Relaxed structures from a DFT study of the etch step *AuCl2 + *Cl → AuCl3(g) (the Au is an adatom, and takes Cl from the terrace) on Au(111) with 0.9 Cl per nm² on its terrace

They can include metastable forms and reference structures, such as a clean host or a free molecule. Learned potentials proposed many of the starting structures, and made any amorphous part.

A slab (Au65Cl3), relaxed in r2SCAN+rVV10 with the first 32 atoms held:
68
Lattice="11.5975 0 0 -5.7987 10.0437 0 0 0 22.5" pbc="T T F"
Au 0 1.674 6
Au 2.899 1.674 6
Au 5.799 1.674 6
Au 8.698 1.674 6
Au -1.45 4.185 6
Au 1.45 4.185 6
Au 4.349 4.185 6
Au 7.248 4.185 6
Au -2.899 6.696 6
Au 0 6.696 6
Au 2.899 6.696 6
Au 5.799 6.696 6
Au -4.349 9.207 6
Au -1.45 9.207 6
Au 1.45 9.207 6
Au 4.349 9.207 6
Au 1.45 0.837 8.367
Au 4.349 0.837 8.367
Au 7.248 0.837 8.367
Au 10.148 0.837 8.367
Au 0 3.348 8.367
Au 2.899 3.348 8.367
Au 5.799 3.348 8.367
Au 8.698 3.348 8.367
Au -1.45 5.859 8.367
Au 1.45 5.859 8.367
Au 4.349 5.859 8.367
Au 7.248 5.859 8.367
Au -2.899 8.37 8.367
Au 0 8.37 8.367
Au 2.899 8.37 8.367
Au 5.799 8.37 8.367
Au 0.007 0.016 10.743
Au 2.885 0.009 10.724
Au 5.798 0.008 10.696
Au 8.693 0.012 10.703
Au 1.446 2.508 10.742
Au 4.338 2.513 10.735
Au 7.245 2.524 10.703
Au 10.147 2.507 10.724
Au -0.016 5.031 10.715
Au 2.9 5.029 10.725
Au 5.791 5.02 10.721
Au 8.68 5.028 10.693
Au -1.455 7.53 10.722
Au 1.438 7.533 10.731
Au 4.344 7.535 10.709
Au -4.354 7.554 10.711
Au 1.41 4.194 13.034
Au 3.038 1.741 13.081
Au 5.858 1.665 13.107
Au 8.644 1.68 13.138
Au -0.166 1.762 13.105
Au -1.514 4.224 13.103
Au 4.41 4.23 13.095
Au 7.264 4.182 13.122
Au -2.917 6.663 13.102
Au -0.032 6.733 13.099
Au 5.794 6.698 13.101
Au 2.92 6.756 13.094
Au -4.339 9.079 13.095
Au -1.428 9.224 13.056
Au 1.452 9.235 13.105
Au 4.322 9.223 13.069
Cl 1.45 0.941 14.99
Au 2.129 5.384 15.523
Cl 4.079 4.202 15.703
Cl 0.178 6.564 15.72

A molecule (AuCl3), relaxed in r2SCAN+rVV10:
4
AuCl3
Au 0.153 0.389 0.029
Cl 2.322 -0.18 0.046
Cl -1.819 1.459 0.045
Cl -0.656 -1.668 -0.12

A slab (Au65Cl3), relaxed in r2SCAN+rVV10 with the first 32 atoms held:
68
Lattice="11.5975 0 0 -5.7987 10.0437 0 0 0 22.5" pbc="T T F"
Au 0 1.674 6
Au 2.899 1.674 6
Au 5.799 1.674 6
Au 8.698 1.674 6
Au -1.45 4.185 6
Au 1.45 4.185 6
Au 4.349 4.185 6
Au 7.248 4.185 6
Au -2.899 6.696 6
Au 0 6.696 6
Au 2.899 6.696 6
Au 5.799 6.696 6
Au -4.349 9.207 6
Au -1.45 9.207 6
Au 1.45 9.207 6
Au 4.349 9.207 6
Au 1.45 0.837 8.367
Au 4.349 0.837 8.367
Au 7.248 0.837 8.367
Au 10.148 0.837 8.367
Au 0 3.348 8.367
Au 2.899 3.348 8.367
Au 5.799 3.348 8.367
Au 8.698 3.348 8.367
Au -1.45 5.859 8.367
Au 1.45 5.859 8.367
Au 4.349 5.859 8.367
Au 7.248 5.859 8.367
Au -2.899 8.37 8.367
Au 0 8.37 8.367
Au 2.899 8.37 8.367
Au 5.799 8.37 8.367
Au 2.898 0.005 10.698
Au 11.588 0.006 10.698
Au 1.444 2.48 10.685
Au 4.344 2.533 10.75
Au 7.24 2.514 10.711
Au -0.005 5.024 10.727
Au 2.892 5.025 10.727
Au 1.443 7.533 10.727
Au 7.242 7.53 10.698
Au -1.486 7.552 10.684
Au 4.373 7.551 10.685
Au -1.46 2.534 10.751
Au -2.89 5.013 10.75
Au 5.775 5.012 10.751
Au 0.012 10.037 10.751
Au 2.874 10.037 10.75
Au 1.442 4.004 12.976
Au -0.17 6.791 12.976
Au 3.051 6.791 12.976
Au -0.015 1.611 13.108
Au 2.901 1.613 13.113
Au 5.798 1.683 13.116
Au 8.679 1.68 13.112
Au 7.24 4.175 13.115
Au -2.97 6.723 13.112
Au 5.851 6.722 13.113
Au -4.357 9.209 13.148
Au -1.512 9.25 13.112
Au 4.394 9.249 13.107
Au -1.49 4.17 13.171
Au 4.373 4.17 13.176
Au 1.435 9.245 13.171
Au 1.44 5.864 14.934
Cl -0.714 4.616 15.561
Cl 3.586 4.616 15.565
Cl 1.444 8.348 15.562

A slab (Au65Cl3), relaxed in r2SCAN+rVV10 with the first 32 atoms held:
68
Lattice="11.5975 0 0 -5.7987 10.0437 0 0 0 22.5" pbc="T T F"
Au 0 1.674 6
Au 2.899 1.674 6
Au 5.799 1.674 6
Au 8.698 1.674 6
Au -1.45 4.185 6
Au 1.45 4.185 6
Au 4.349 4.185 6
Au 7.248 4.185 6
Au -2.899 6.696 6
Au 0 6.696 6
Au 2.899 6.696 6
Au 5.799 6.696 6
Au -4.349 9.207 6
Au -1.45 9.207 6
Au 1.45 9.207 6
Au 4.349 9.207 6
Au 1.45 0.837 8.367
Au 4.349 0.837 8.367
Au 7.248 0.837 8.367
Au 10.148 0.837 8.367
Au 0 3.348 8.367
Au 2.899 3.348 8.367
Au 5.799 3.348 8.367
Au 8.698 3.348 8.367
Au -1.45 5.859 8.367
Au 1.45 5.859 8.367
Au 4.349 5.859 8.367
Au 7.248 5.859 8.367
Au -2.899 8.37 8.367
Au 0 8.37 8.367
Au 2.899 8.37 8.367
Au 5.799 8.37 8.367
Au 2.895 0.009 10.723
Au 8.679 0.003 10.701
Au 11.581 0.009 10.699
Au 1.445 2.514 10.732
Au 4.339 2.504 10.716
Au 7.242 2.528 10.727
Au 10.129 2.514 10.703
Au -0.008 5.027 10.71
Au 2.884 5.032 10.726
Au 5.795 5.033 10.744
Au 8.676 5.032 10.741
Au -1.473 7.529 10.708
Au 1.444 7.538 10.721
Au 4.346 7.533 10.741
Au 7.24 7.524 10.725
Au -0.006 10.039 10.696
Au 4.348 4.167 13.028
Au 2.865 1.648 13.095
Au 5.779 1.616 13.101
Au 8.701 1.64 13.135
Au -0.045 1.683 13.106
Au 7.247 4.02 13.107
Au -1.467 4.173 13.082
Au 1.371 4.193 13.1
Au -0.022 6.705 13.111
Au 2.806 6.745 13.097
Au -2.816 6.773 13.09
Au 5.654 6.801 13.092
Au -4.391 9.23 13.054
Au -1.437 9.219 13.105
Au 1.422 9.236 13.121
Au 4.308 9.281 13.106
Cl 7.085 5.813 15.005
Au 2.973 4.207 15.519
Cl 2.943 1.926 15.714
Cl 3.014 6.485 15.707
